Relaxed crystal structures

ScCrTe3 (Fddd), relaxed in r2SCAN:
{"group": "Fddd", "origin": 1, "cell": {"a": 11.635, "b": 8.16, "c": 24.021}, "sites": [["Cr", "16g", 0, 0, 0.0819], ["Sc", "16g", 0, 0, 0.2508], ["Te", "16f", 0, 0.2361, 0], ["Te", "32h", 0.0108, 0.2447, 0.1639]]}

Cs2CrSnCl6 (I4/mmm), relaxed in r2SCAN:
{"group": "I4/mmm", "cell": {"a": 7.409, "c": 10.882}, "sites": [["Cs", "4d", 0, 0.5, 0.25], ["Cr", "2a", 0, 0, 0], ["Sn", "2b", 0, 0, 0.5], ["Cl", "8h", 0.2321, 0.2321, 0], ["Cl", "4e", 0, 0, 0.2451]]}

CrBS3 (R-3c), relaxed in r2SCAN:
{"group": "R-3c", "cell": {"a": 5.685, "c": 17.388}, "sites": [["Cr", "6b", 0, 0, 0], ["B", "6a", 0, 0, 0.25], ["S", "18e", 0.3181, 0, 0.25]]}
